Relaxed point defects in MgCdTeSe (R3m)

Each is one defect in a periodic cell, named by the atoms that it adds and removes. Nearby atoms may have rearranged, and its site needn't be the most stable one. Unless it was free, the lattice is the bulk crystal's, which may come from another functional.

Te in place of one Mg atom (Cd12Mg11Se12Te13, charge +2), loosely relaxed in r2SCAN+rVV10:
48
Lattice="-8.8173 2.5453 -7.2186 -2.2043 -8.9087 -7.2186 -11.0216 1.2727 7.2186" pbc="T T T"
Te -11.002 -6.353 -14.395
Cd -11.02 -3.822 -11.047
Te -13.243 -5.093 -10.025
Te -8.801 -5.076 -10.01
Mg -11.057 -1.41 -7.258
Mg -13.214 -5.107 -7.222
Mg -8.848 -5.104 -7.212
Mg -17.473 -5.018 -7.236
Mg -4.525 -5.047 -7.239
Mg -6.639 -1.391 -7.24
Se -6.649 -6.366 -6.559
Se -13.256 -2.58 -6.577
Se -8.843 -2.567 -6.56
Se -11.232 1.156 -6.562
Se -15.38 -6.395 -6.504
Se -11.04 -6.373 -6.508
Se -17.601 -2.525 -6.538
Cd -6.626 -6.363 -3.91
Cd -15.549 -6.276 -3.879
Cd -10.852 -6.266 -3.883
Cd -8.826 -2.555 -3.911
Cd -4.486 -2.587 -3.939
Cd -17.614 -2.539 -3.894
Cd -13.224 -2.51 -3.95
Cd -15.396 1.258 -3.947
Cd -11.021 1.273 -3.872
Cd -6.615 1.286 -3.824
Te -8.796 -7.686 -2.774
Te -15.4 -3.787 -2.778
Te -11.057 -3.774 -2.778
Te -6.654 -3.839 -2.79
Te -2.254 -3.792 -2.815
Te -4.414 -0.053 -2.814
Te -17.588 0.004 -2.78
Te -13.224 0 -2.795
Te -8.825 -0.012 -2.81
Mg -6.598 -3.807 -0.01
Mg -10.877 -3.715 -0.022
Mg -13.244 -0.008 -0.005
Mg -8.825 0.022 -0.008
Mg -4.549 0.046 -0.038
Se -15.441 -1.274 0.649
Se -6.66 -1.278 0.644
Se -13.189 -4.893 0.677
Se -11.023 -1.214 0.708
Se -17.447 2.484 0.679
Cd -11.001 -1.437 3.329
Te -11.003 1.272 4.465

Te in place of one Mg atom (Cd12Mg11Se12Te13, charge +1, atomic moments summing to 0.6 μB), loosely relaxed in r2SCAN+rVV10:
48
Lattice="-8.8173 2.5453 -7.2186 -2.2043 -8.9087 -7.2186 -11.0216 1.2727 7.2186" pbc="T T T"
Cd -11.005 -3.797 -11.166
Te -13.201 -5.063 -10.019
Te -8.825 -5.047 -9.993
Te -8.833 1.974 -7.357
Mg -13.189 -5.106 -7.223
Mg -8.821 -5.052 -7.201
Mg -4.406 -5.09 -7.19
Mg -17.435 -4.995 -7.223
Mg -11.085 -1.386 -7.229
Mg -6.578 -1.354 -7.211
Se -13.277 -2.587 -6.56
Se -15.347 -6.387 -6.506
Se -11.003 -6.352 -6.512
Se -6.631 -6.318 -6.544
Se -17.606 -2.5 -6.532
Se -8.828 -2.513 -6.547
Se -11.398 1.131 -6.517
Cd -6.597 -6.353 -3.894
Cd -15.555 -6.267 -3.874
Cd -10.843 -6.246 -3.873
Cd -4.434 -2.574 -3.906
Cd -17.63 -2.529 -3.883
Cd -13.233 -2.528 -3.926
Cd -8.809 -2.522 -3.896
Cd -15.453 1.263 -3.926
Cd -11.072 1.302 -3.856
Cd -6.594 1.326 -3.845
Te -8.776 -7.668 -2.771
Te -15.422 -3.776 -2.759
Te -11.035 -3.752 -2.77
Te -6.638 -3.816 -2.783
Te -2.221 -3.809 -2.787
Te -17.647 0.021 -2.77
Te -13.264 0.001 -2.788
Te -8.833 0.039 -2.837
Te -4.424 -0.033 -2.78
Mg -10.983 -3.777 0.018
Mg -6.61 -3.786 0.001
Mg -13.249 -0.006 0.002
Mg -8.85 0.041 -0.032
Mg -4.599 0.098 -0.013
Se -11.027 -1.231 0.642
Se -13.191 -4.972 0.652
Se -15.415 -1.295 0.676
Se -6.701 -1.254 0.657
Se -17.284 2.451 0.712
Cd -11.032 -1.369 3.267
Te -11.004 1.283 4.323

Te in place of one Cd atom (Cd11Mg12Se12Te13, charge +2), loosely relaxed in r2SCAN+rVV10:
48
Lattice="-8.8173 2.5453 -7.2186 -2.2043 -8.9087 -7.2186 -11.0216 1.2727 7.2186" pbc="T T T"
Mg -11 -6.353 -14.204
Cd -11.064 -3.782 -11.078
Te -8.842 -5.106 -10.087
Te -13.308 -5.083 -10.048
Mg -13.248 -5.069 -7.27
Mg -8.804 -5.084 -7.32
Mg -4.413 -5.085 -7.2
Mg -15.407 -1.264 -7.192
Mg -11.007 -1.263 -7.214
Mg -6.609 -1.283 -7.2
Mg -17.649 -5.088 -7.029
Se -11.022 -6.367 -6.793
Se -15.419 -6.369 -6.568
Se -6.63 -6.356 -6.611
Se -8.818 -2.566 -6.61
Se -13.204 -2.546 -6.57
Se -11.012 1.277 -6.569
Se -17.609 -2.536 -6.544
Cd -6.59 -6.271 -4.003
Cd -8.721 -2.571 -4.003
Cd -15.469 -6.308 -3.938
Cd -17.63 -2.553 -3.887
Cd -13.286 -2.515 -3.947
Cd -4.409 -2.549 -3.928
Cd -15.431 1.193 -3.948
Cd -6.603 1.218 -3.857
Cd -11 1.289 -3.929
Te -11.057 -6.39 -3.743
Te -15.415 -3.815 -2.777
Te -6.605 -3.815 -2.767
Te -2.194 -3.77 -2.789
Te -8.855 -0.072 -2.833
Te -17.618 -0.002 -2.778
Te -13.2 0.01 -2.791
Te -4.367 -0.021 -2.787
Te -8.758 -7.664 -2.702
Te -11.006 -3.762 -2.701
Mg -8.804 -0.034 -0.056
Mg -13.246 -0.015 0.018
Mg -4.393 0.004 0.005
Mg -11.019 -3.839 0.19
Se -11.015 -1.267 0.647
Se -6.601 -1.26 0.648
Se -13.238 -5.075 0.694
Se -15.435 -1.278 0.652
Se -17.625 2.523 0.695
Cd -10.982 -1.343 3.274
Te -11.101 1.219 4.573

Mg in place of one Se atom (Cd12Mg13Se11Te12, charge +4), relaxed in r2SCAN+rVV10:
48
Lattice="-8.8173 2.5453 -7.2186 -2.2043 -8.9087 -7.2186 -11.0216 1.2727 7.2186" pbc="T T T"
Cd -11.006 -3.585 -11.16
Te -13.259 -5.067 -10.051
Te -8.755 -5.049 -10.092
Mg -10.991 -6.343 -9.41
Mg -7.891 -4.553 -7.525
Mg -14.043 -4.703 -7.423
Mg -11.054 -1.272 -7.187
Mg -8.924 2.482 -7.185
Mg -17.712 -5.103 -7.135
Mg -15.359 -1.233 -7.117
Se -17.595 -2.524 -6.628
Se -6.469 -6.382 -6.537
Se -13.233 -2.529 -6.473
Se -8.763 -2.405 -6.537
Se -11.084 1.236 -6.509
Cd -6.781 -6.166 -3.972
Cd -8.735 -2.785 -3.973
Cd -4.386 -2.526 -3.958
Cd -17.392 -2.408 -4.049
Cd -11.203 1.16 -3.917
Cd -6.399 1.18 -3.936
Cd -15.413 -6.343 -3.847
Cd -13.339 -2.587 -3.833
Cd -15.518 1.19 -3.828
Cd -10.935 -6.323 -3.065
Te -8.804 -0.041 -2.822
Te -8.654 -7.733 -2.719
Te -15.501 -3.856 -2.703
Te -6.534 -3.768 -2.696
Te -2.225 -3.73 -2.723
Te -11.026 -3.641 -2.723
Te -13.304 -0.051 -2.722
Te -4.341 -0.057 -2.721
Te -17.702 -0.044 -2.704
Mg -8.886 -0.899 -0.194
Mg -13.293 -0.039 0.037
Mg -4.423 -0.026 0.035
Mg -11.071 -3.884 0.08
Mg -15.287 -3.826 0.075
Mg -17.571 0.132 0.074
Se -13.2 -5.184 0.694
Se -11.152 -1.375 0.743
Se -15.481 -1.3 0.657
Se -13.375 2.482 0.747
Se -17.699 2.617 0.698
Se -6.598 -1.289 0.751
Cd -10.998 -1.278 3.367
Te -11.052 1.249 4.464

Mg in place of one Se atom (Cd12Mg13Se11Te12, charge -2), loosely relaxed in r2SCAN+rVV10:
48
Lattice="-8.8173 2.5453 -7.2186 -2.2043 -8.9087 -7.2186 -11.0216 1.2727 7.2186" pbc="T T T"
Cd -10.976 -3.828 -11.084
Te -8.678 -5.014 -10.009
Te -13.17 -5.083 -9.78
Mg -10.957 -6.322 -8.123
Mg -17.761 -5.068 -7.439
Mg -10.992 -1.288 -7.158
Mg -8.748 -5.046 -6.969
Mg -13.412 -5.004 -6.72
Se -17.612 -2.533 -6.72
Se -15.694 -6.362 -6.554
Se -6.459 -6.353 -6.458
Se -13.241 -2.404 -6.478
Se -11.02 1.275 -6.486
Se -8.73 -2.415 -6.447
Cd -11.534 -6.668 -5.479
Cd -17.557 -2.504 -4.087
Cd -15.356 -6.382 -3.885
Cd -4.346 -2.519 -3.869
Cd -6.596 1.314 -3.872
Cd -6.671 -6.446 -3.774
Cd -13.073 -2.554 -3.803
Cd -8.915 -2.548 -3.76
Cd -10.969 1.306 -3.832
Cd -15.36 1.402 -3.802
Te -9.124 -7.442 -3.021
Te -11.002 -4.176 -3.018
Te -15.408 -3.786 -2.818
Te -6.579 -3.8 -2.816
Te -17.596 -0.001 -2.816
Te -2.155 -3.817 -2.746
Te -13.186 0.019 -2.744
Te -4.387 0.03 -2.75
Te -8.782 0.054 -2.56
Mg -11.064 -3.938 -0.218
Mg -15.367 -3.808 -0.007
Mg -6.57 -3.794 -0.028
Mg -17.593 0.045 -0.006
Mg -13.2 0.015 0.046
Mg -4.409 0.031 0.058
Mg -8.837 -0.208 0.493
Se -13.223 -5.15 0.689
Se -11.155 -1.502 0.665
Se -6.5 -1.359 0.739
Se -15.412 -1.265 0.684
Se -17.685 2.575 0.685
Cd -10.993 -1.189 3.335
Te -10.882 1.362 4.382
Mg -11.074 1.243 7.143

Mg in place of one Se atom (Cd12Mg13Se11Te12, charge -4), loosely relaxed in r2SCAN+rVV10:
48
Lattice="-8.8173 2.5453 -7.2186 -2.2043 -8.9087 -7.2186 -11.0216 1.2727 7.2186" pbc="T T T"
Cd -11.084 -3.884 -11.006
Te -8.747 -5.05 -9.977
Te -13.403 -5.034 -9.916
Mg -11 -6.356 -8.322
Mg -17.669 -5.076 -7.299
Mg -11.022 -1.303 -7.173
Mg -8.799 -5.077 -6.871
Mg -13.203 -5.227 -6.787
Se -6.435 -6.345 -6.663
Se -17.559 -2.504 -6.679
Se -8.712 -2.4 -6.657
Se -15.606 -6.395 -6.455
Se -13.213 -2.517 -6.499
Se -11.052 1.256 -6.481
Cd -10.913 -6.319 -5.546
Cd -6.816 -6.433 -4.001
Cd -8.984 -2.675 -3.993
Cd -17.616 -2.533 -4.044
Cd -4.424 -2.559 -3.862
Cd -15.316 -6.424 -3.784
Cd -13.049 -2.585 -3.83
Cd -10.972 1.306 -3.793
Cd -6.7 1.254 -3.794
Cd -15.381 1.446 -3.831
Te -9.101 -7.484 -2.816
Te -11.033 -4.149 -2.828
Te -15.405 -3.779 -2.821
Te -6.64 -3.831 -2.81
Te -2.195 -3.817 -2.759
Te -17.593 0.003 -2.823
Te -13.231 -0.001 -2.754
Te -4.41 0.002 -2.758
Te -8.858 -0.17 -2.693
Mg -11.027 -3.867 -0.091
Mg -15.304 -3.809 -0.026
Mg -6.511 -3.765 -0.005
Mg -13.193 0.018 0.047
Mg -4.438 0.014 0.048
Mg -0.062 -0.036 -0.034
Mg -17.565 0.099 -0.027
Mg -8.931 0.073 0.44
Se -15.412 -1.262 0.681
Se -6.581 -1.285 0.72
Se -13.192 -5.142 0.754
Se -11.14 -1.421 0.754
Se -17.659 2.597 0.751
Cd -11.014 -1.132 3.424
Te -10.812 1.399 4.452

Mg in place of one Se atom (Cd12Mg13Se11Te12, charge +1, atomic moments summing to 0.3 μB), relaxed in r2SCAN+rVV10:
48
Lattice="-8.8173 2.5453 -7.2186 -2.2043 -8.9087 -7.2186 -11.0216 1.2727 7.2186" pbc="T T T"
Cd -11.08 -3.768 -11.08
Te -8.927 -5.16 -9.778
Te -13.217 -5.114 -9.785
Mg -11.083 -6.415 -8.268
Mg -17.723 -5.05 -7.381
Mg -8.114 -4.701 -7.159
Mg -15.452 -1.286 -7.107
Mg -11.015 -1.237 -7.134
Mg -13.466 -4.888 -6.846
Se -15.59 -6.341 -6.55
Se -17.671 -2.569 -6.508
Se -10.939 1.318 -6.521
Se -6.414 -6.394 -6.356
Se -13.238 -2.389 -6.403
Se -8.743 -2.379 -6.367
Cd -11.305 -6.481 -5.257
Cd -15.444 -6.397 -3.88
Cd -17.594 -2.525 -3.867
Cd -6.598 1.195 -3.872
Cd -11.021 1.27 -3.878
Cd -4.404 -2.544 -3.841
Cd -6.753 -6.402 -3.676
Cd -8.916 -2.663 -3.688
Cd -13.157 -2.547 -3.725
Cd -15.403 1.342 -3.726
Te -9.169 -7.48 -2.997
Te -11.068 -4.187 -2.981
Te -15.46 -3.846 -2.729
Te -6.595 -3.812 -2.68
Te -2.203 -3.812 -2.706
Te -17.673 -0.015 -2.733
Te -13.202 0.021 -2.708
Te -4.406 -0.003 -2.708
Te -8.828 0 -2.588
Mg -13.195 -7.617 -0.176
Mg -11.025 -3.908 -0.149
Mg -15.303 -3.815 0.068
Mg -13.21 0.01 0.07
Mg -4.372 -0.018 0.083
Mg -17.569 0.098 0.064
Mg -8.752 -0.303 0.347
Se -13.17 -5.149 0.717
Se -11.073 -1.41 0.668
Se -15.42 -1.27 0.724
Se -17.66 2.615 0.708
Se -6.484 -1.361 0.814
Cd -11.055 -1.265 3.338
Te -10.865 1.367 4.163

Mg in place of one Se atom (Cd12Mg13Se11Te12, charge -1, atomic moments summing to 0.3 μB), relaxed in r2SCAN+rVV10:
48
Lattice="-8.8173 2.5453 -7.2186 -2.2043 -8.9087 -7.2186 -11.0216 1.2727 7.2186" pbc="T T T"
Cd -11.025 -3.807 -11.104
Te -8.779 -5.051 -9.94
Te -13.222 -5.06 -9.827
Mg -10.987 -6.335 -8.199
Mg -17.68 -5.065 -7.4
Mg -15.405 -1.312 -7.204
Mg -11.012 -1.242 -7.151
Mg -8.743 -4.895 -6.971
Mg -13.257 -4.975 -6.796
Se -15.547 -6.329 -6.553
Se -17.651 -2.547 -6.625
Se -6.548 -6.319 -6.496
Se -11 1.321 -6.521
Se -13.221 -2.416 -6.442
Se -8.749 -2.342 -6.39
Cd -11.24 -6.843 -5.456
Cd -17.578 -2.516 -3.983
Cd -15.39 -6.382 -3.877
Cd -4.367 -2.532 -3.865
Cd -11.008 1.325 -3.867
Cd -6.592 1.292 -3.897
Cd -6.709 -6.425 -3.82
Cd -13.074 -2.548 -3.761
Cd -15.388 1.376 -3.811
Cd -8.903 -2.563 -3.7
Te -9.113 -7.469 -2.993
Te -11.001 -4.195 -3.016
Te -15.414 -3.794 -2.8
Te -6.581 -3.818 -2.776
Te -17.632 0.002 -2.801
Te -4.403 0.021 -2.753
Te -2.171 -3.814 -2.736
Te -13.198 0.031 -2.743
Te -8.808 0.091 -2.564
Mg -11.083 -3.961 -0.213
Mg -15.402 -3.794 0.004
Mg -13.201 0.026 0.044
Mg -17.586 0.071 0.007
Mg -4.419 0.037 0.051
Mg -8.836 -0.353 0.428
Se -13.255 -5.148 0.676
Se -11.173 -1.516 0.654
Se -6.481 -1.405 0.736
Se -15.418 -1.247 0.692
Se -17.654 2.605 0.669
Cd -11.026 -1.203 3.32
Te -10.852 1.387 4.266
Mg -11.041 1.269 7.07

Mg in place of one Se atom (Cd12Mg13Se11Te12, charge -3, atomic moments summing to 0.4 μB), loosely relaxed in r2SCAN+rVV10:
48
Lattice="-8.8173 2.5453 -7.2186 -2.2043 -8.9087 -7.2186 -11.0216 1.2727 7.2186" pbc="T T T"
Cd -11.064 -3.859 -11.057
Te -13.319 -5.063 -9.86
Te -8.783 -5.068 -9.922
Mg -11.009 -6.356 -8.299
Mg -17.694 -5.065 -7.36
Mg -11.026 -1.303 -7.161
Mg -15.375 -1.247 -7.205
Mg -8.718 -5.03 -6.856
Mg -13.255 -5.185 -6.739
Se -6.404 -6.356 -6.583
Se -17.606 -2.531 -6.626
Se -8.707 -2.366 -6.573
Se -15.631 -6.381 -6.491
Se -13.237 -2.497 -6.495
Se -11.043 1.261 -6.497
Cd -10.875 -6.3 -5.624
Cd -17.619 -2.536 -3.983
Cd -6.752 -6.444 -3.925
Cd -8.96 -2.62 -3.915
Cd -4.424 -2.558 -3.855
Cd -15.348 -6.432 -3.817
Cd -13.076 -2.573 -3.826
Cd -10.985 1.299 -3.825
Cd -6.669 1.261 -3.842
Cd -15.383 1.415 -3.828
Te -9.11 -7.473 -2.912
Te -11.028 -4.162 -2.916
Te -15.414 -3.8 -2.816
Te -6.645 -3.836 -2.798
Te -2.201 -3.827 -2.75
Te -17.613 0.004 -2.817
Te -13.224 0.003 -2.752
Te -4.418 0.003 -2.751
Te -8.842 -0.084 -2.641
Mg -11.028 -3.89 -0.146
Mg -15.302 -3.804 -0.016
Mg -13.195 0.019 0.05
Mg -17.558 0.1 -0.016
Mg -4.44 0.011 0.058
Mg -8.916 0.008 0.476
Se -13.184 -5.153 0.717
Se -11.142 -1.445 0.72
Se -15.41 -1.262 0.69
Se -6.576 -1.315 0.723
Se -17.666 2.609 0.714
Cd -11.038 -1.159 3.394
Te -10.827 1.39 4.388
Mg -11.084 1.236 7.129

Mg in place of one Te atom (Cd12Mg13Se12Te11, charge +2), relaxed in r2SCAN+rVV10:
48
Lattice="-8.8173 2.5453 -7.2186 -2.2043 -8.9087 -7.2186 -11.0216 1.2727 7.2186" pbc="T T T"
Cd -10.322 -4.14 -11.242
Te -12.79 -5.086 -10.065
Mg -8.853 -2.766 -9.182
Mg -17.569 -5.096 -7.277
Mg -13.177 -5.096 -7.271
Mg -15.508 -1.328 -7.217
Mg -11.177 -1.229 -7.194
Se -15.372 -6.343 -6.589
Se -17.723 -2.584 -6.6
Se -13.305 -2.571 -6.575
Se -8.805 -2.585 -6.616
Se -11.041 1.275 -6.568
Se -10.989 -6.387 -6.522
Se -6.545 -6.423 -6.517
Mg -8.759 -5.205 -6.43
Cd -18.411 -2.861 -4.025
Cd -6.537 0.935 -4.045
Cd -15.347 1.278 -3.954
Cd -15.33 -6.185 -3.936
Cd -13.547 -2.554 -3.932
Cd -4.511 -2.499 -3.922
Cd -11.116 1.316 -3.926
Cd -6.275 -6.477 -3.844
Cd -10.949 -6.395 -3.83
Cd -8.899 -2.476 -3.624
Te -8.669 -7.646 -2.857
Te -11.213 -3.776 -2.916
Te -15.876 -3.692 -2.856
Te -17.64 -0.114 -2.866
Te -6.657 -3.882 -2.838
Te -2.258 -3.927 -2.81
Te -13.23 -0.038 -2.767
Te -4.29 0.039 -2.799
Te -8.823 0.147 -2.779
Mg -15.42 -3.825 -0.062
Mg -11.056 -3.831 -0.112
Mg -13.257 -7.621 -0.033
Mg -17.498 0.032 -0.049
Mg -13.171 0.015 0.043
Mg -4.449 -0.048 -0.001
Mg -8.813 -0.026 0.052
Se -13.218 -5.1 0.619
Se -6.634 -1.329 0.633
Se -17.615 2.571 0.603
Se -15.379 -1.284 0.668
Se -11.003 -1.307 0.669
Cd -11.061 -1.226 3.328
Te -11.019 1.304 4.406

Mg in place of one Te atom (Cd12Mg13Se12Te11, charge +4), relaxed in r2SCAN+rVV10:
48
Lattice="-8.8173 2.5453 -7.2186 -2.2043 -8.9087 -7.2186 -11.0216 1.2727 7.2186" pbc="T T T"
Cd -11.36 -3.736 -11.267
Te -13.182 -5.311 -10.041
Mg -6.659 -3.848 -8.109
Mg -17.555 -5.058 -7.378
Mg -11.079 -1.372 -7.273
Mg -13.237 -5.111 -7.215
Se -17.569 -2.507 -6.779
Se -6.622 -6.217 -6.663
Se -8.691 -2.634 -6.659
Se -11.125 1.208 -6.706
Se -15.455 -6.392 -6.648
Se -11.026 -6.365 -6.594
Se -13.27 -2.592 -6.593
Mg -8.917 -5.149 -5.856
Cd -17.183 -2.282 -4.291
Cd -6.709 0.946 -4.053
Cd -11.258 1.125 -4.108
Cd -15.517 -6.475 -4.036
Cd -4.499 -2.598 -3.968
Cd -11.221 -6.476 -3.934
Cd -6.504 -6.497 -3.875
Cd -13.358 -2.622 -3.942
Cd -8.866 -2.397 -3.859
Cd -15.561 1.194 -3.938
Te -8.881 -7.661 -2.967
Te -11.077 -3.861 -2.961
Te -6.715 -3.889 -2.961
Te -2.268 -3.875 -2.848
Te -13.381 -0.092 -2.848
Te -4.494 -0.028 -2.848
Te -8.975 0.143 -2.817
Te -15.64 -3.945 -2.734
Te -17.849 -0.116 -2.731
Mg -10.955 -3.762 -0.152
Mg -6.53 -3.773 -0.176
Mg -13.251 -0.015 -0.09
Mg -4.519 -0.007 -0.053
Mg -0.114 -0.066 -0.037
Mg -8.835 0.002 0.01
Mg -15.17 -3.952 0.09
Mg -17.622 0.287 0.095
Se -15.566 -1.353 0.535
Se -13.043 -5.191 0.636
Se -11.057 -1.275 0.573
Se -6.672 -1.293 0.627
Se -17.63 2.751 0.632
Cd -11.158 -1.29 3.184
Te -11.161 1.193 4.409

Mg in place of one Te atom (Cd12Mg13Se12Te11, charge -2), relaxed in r2SCAN+rVV10:
48
Lattice="-8.8173 2.5453 -7.2186 -2.2043 -8.9087 -7.2186 -11.0216 1.2727 7.2186" pbc="T T T"
Cd -10.393 -4.025 -11.362
Te -12.885 -5.024 -10.036
Cd -8.594 -6.26 -9.7
Mg -8.839 -3.36 -9.203
Mg -17.704 -5.224 -7.295
Mg -13.209 -5.131 -7.243
Mg -11.061 -1.278 -7.243
Mg -8.822 -5.372 -7.022
Se -17.659 -2.599 -6.894
Se -13.257 -2.573 -6.564
Se -15.427 -6.378 -6.549
Se -8.813 -2.581 -6.55
Se -11.01 1.228 -6.523
Se -11.107 -6.457 -6.374
Se -6.512 -6.475 -6.406
Cd -18.514 -3.475 -4.479
Cd -13.416 -2.602 -3.878
Cd -4.33 -2.322 -3.86
Cd -15.492 1.111 -3.941
Cd -15.53 -6.316 -3.824
Cd -8.698 -2.262 -3.784
Cd -10.938 1.291 -3.828
Cd -6.424 -6.456 -3.749
Cd -11.008 -6.341 -3.711
Te -8.77 -7.779 -2.875
Te -2.244 -3.908 -2.852
Te -6.559 -3.807 -2.884
Te -15.761 -3.69 -2.924
Te -11.019 -3.665 -2.927
Te -17.703 -0.405 -2.914
Te -13.195 -0.004 -2.803
Te -4.659 0.223 -2.848
Te -8.53 0.344 -2.813
Mg -6.622 -3.85 -0.097
Mg -15.475 -3.829 -0.12
Mg -11.058 -3.839 -0.137
Mg -4.363 -0.05 -0.102
Mg -8.854 -0.028 -0.061
Mg -17.589 0.066 -0.093
Mg -13.231 -0.017 0.015
Mg -19.776 3.714 -0.03
Se -13.261 -5.127 0.461
Se -15.428 -1.289 0.641
Se -6.626 -1.325 0.626
Se -11.029 -1.322 0.672
Se -17.639 2.492 0.673
Cd -10.974 -1.324 3.384
Te -11.098 1.252 4.401

Mg in place of one Te atom (Cd12Mg13Se12Te11, charge -4), relaxed in r2SCAN+rVV10:
48
Lattice="-8.8173 2.5453 -7.2186 -2.2043 -8.9087 -7.2186 -11.0216 1.2727 7.2186" pbc="T T T"
Mg -10.996 -6.348 -14.174
Cd -9.015 -6.868 -11.664
Cd -10.433 -4.363 -11.663
Te -13.007 -5.041 -9.887
Mg -8.771 -5.088 -9.591
Mg -10.975 -1.302 -7.35
Mg -17.602 -5.113 -7.237
Mg -13.232 -5.117 -7.141
Se -17.526 -2.489 -7.048
Mg -8.836 -5.102 -6.876
Se -13.189 -2.534 -6.512
Se -11.071 1.242 -6.528
Se -15.43 -6.374 -6.45
Se -6.53 -6.387 -6.377
Se -8.797 -2.466 -6.383
Se -11.096 -6.408 -6.28
Cd -18.397 -2.961 -4.521
Cd -13.345 -2.562 -3.811
Cd -15.496 1.183 -3.813
Cd -10.904 1.337 -3.824
Cd -6.429 -6.394 -3.704
Cd -15.544 -6.292 -3.718
Cd -8.753 -2.391 -3.709
Cd -11.173 -6.452 -3.617
Cd -4.054 -2.339 -3.623
Te -2.149 -4.249 -2.928
Te -6.453 -3.73 -2.867
Te -15.736 -3.631 -2.941
Te -17.623 -0.346 -2.938
Te -4.751 0.265 -2.926
Te -8.778 -7.673 -2.842
Te -11.039 -3.768 -2.838
Te -13.163 0.034 -2.758
Te -8.671 0.147 -2.674
Mg -6.491 -3.751 -0.097
Mg -15.529 -3.717 -0.131
Mg -17.594 -0.135 -0.128
Mg -4.408 0.055 -0.129
Mg -11.022 -3.787 -0.013
Mg -13.234 -0.008 0.049
Mg -8.837 0.006 0.076
Se -13.312 -4.968 0.202
Se -17.568 2.409 0.204
Se -6.581 -1.251 0.706
Se -15.401 -1.258 0.769
Se -11.026 -1.269 0.767
Cd -11.019 -1.405 3.498
Te -11.222 1.159 4.569

Mg in place of one Te atom (Cd12Mg13Se12Te11, charge +1, atomic moments summing to 0.4 μB), relaxed in r2SCAN+rVV10:
48
Lattice="-8.8173 2.5453 -7.2186 -2.2043 -8.9087 -7.2186 -11.0216 1.2727 7.2186" pbc="T T T"
Cd -8.674 -7.12 -11.191
Cd -10.353 -4.254 -11.153
Te -12.86 -5.109 -10.041
Mg -8.888 -2.77 -9.202
Mg -17.629 -5.12 -7.28
Mg -13.206 -5.104 -7.241
Mg -15.533 -1.341 -7.215
Mg -11.192 -1.211 -7.243
Se -15.403 -6.351 -6.563
Se -17.726 -2.609 -6.557
Se -13.309 -2.569 -6.571
Se -8.825 -2.571 -6.618
Se -11.038 1.276 -6.556
Se -11 -6.382 -6.514
Se -6.553 -6.421 -6.529
Mg -8.77 -5.185 -6.449
Cd -18.434 -3.258 -3.989
Cd -15.398 1.25 -3.96
Cd -6.321 -6.48 -3.853
Cd -15.416 -6.297 -3.879
Cd -13.5 -2.568 -3.918
Cd -4.53 -2.427 -3.906
Cd -11.045 1.245 -3.89
Cd -10.973 -6.358 -3.812
Cd -8.82 -2.371 -3.665
Te -8.702 -7.667 -2.868
Te -2.284 -3.895 -2.857
Te -11.136 -3.723 -2.901
Te -17.623 -0.274 -2.907
Te -8.644 0.248 -2.859
Te -6.653 -3.889 -2.837
Te -15.782 -3.745 -2.823
Te -13.237 -0.028 -2.776
Te -4.476 0.096 -2.835
Mg -11.039 -3.845 -0.078
Mg -4.434 -0.056 -0.054
Mg -17.492 0.022 -0.07
Mg -15.384 -3.849 -0.026
Mg -13.18 0.012 0.041
Mg -8.806 -0.012 -0.043
Se -10.988 -1.297 0.647
Se -6.639 -1.332 0.621
Se -17.625 2.515 0.567
Se -13.186 -5.144 0.672
Se -15.376 -1.302 0.673
Cd -10.992 -1.285 3.322
Te -11.022 1.266 4.387
Mg -11.011 1.243 7.172

Mg in place of one Te atom (Cd12Mg13Se12Te11, charge +3, atomic moments summing to 0.4 μB), relaxed in r2SCAN+rVV10:
48
Lattice="-8.8173 2.5453 -7.2186 -2.2043 -8.9087 -7.2186 -11.0216 1.2727 7.2186" pbc="T T T"
Cd -11.104 -3.748 -11.259
Te -13.088 -5.219 -10.069
Mg -6.921 -3.999 -8.329
Mg -17.576 -5.052 -7.403
Mg -11.078 -1.356 -7.284
Mg -13.252 -5.109 -7.232
Se -6.66 -6.213 -6.681
Se -8.71 -2.66 -6.678
Se -11.108 1.222 -6.679
Se -15.461 -6.373 -6.622
Se -11.057 -6.384 -6.582
Se -17.656 -2.561 -6.648
Se -13.271 -2.583 -6.602
Mg -8.948 -5.163 -5.872
Cd -18.164 -2.867 -4.091
Cd -11.171 1.182 -4.063
Cd -15.466 -6.35 -3.98
Cd -13.376 -2.551 -3.955
Cd -4.48 -2.586 -3.952
Cd -6.583 1.195 -4.039
Cd -11.164 -6.443 -3.898
Cd -6.451 -6.431 -3.878
Cd -8.788 -2.364 -3.875
Cd -15.507 1.137 -3.95
Te -8.816 -7.681 -3.005
Te -11.052 -3.792 -3.002
Te -6.689 -3.863 -2.86
Te -2.215 -3.844 -2.852
Te -8.846 0.192 -2.852
Te -15.669 -3.8 -2.799
Te -17.734 -0.231 -2.799
Te -13.294 -0.045 -2.804
Te -4.441 0.001 -2.85
Mg -10.956 -3.791 -0.181
Mg -0.09 -0.054 -0.058
Mg -4.509 -0.01 -0.064
Mg -15.225 -3.898 0.002
Mg -6.622 -3.825 -0.028
Mg -13.248 -0.017 -0.019
Mg -8.841 -0.014 -0.015
Mg -17.6 0.215 0.003
Se -13.088 -5.161 0.584
Se -15.533 -1.334 0.579
Se -11.039 -1.297 0.595
Se -6.666 -1.298 0.62
Se -17.624 2.698 0.581
Cd -11.019 -1.316 3.237
Te -11.125 1.211 4.387
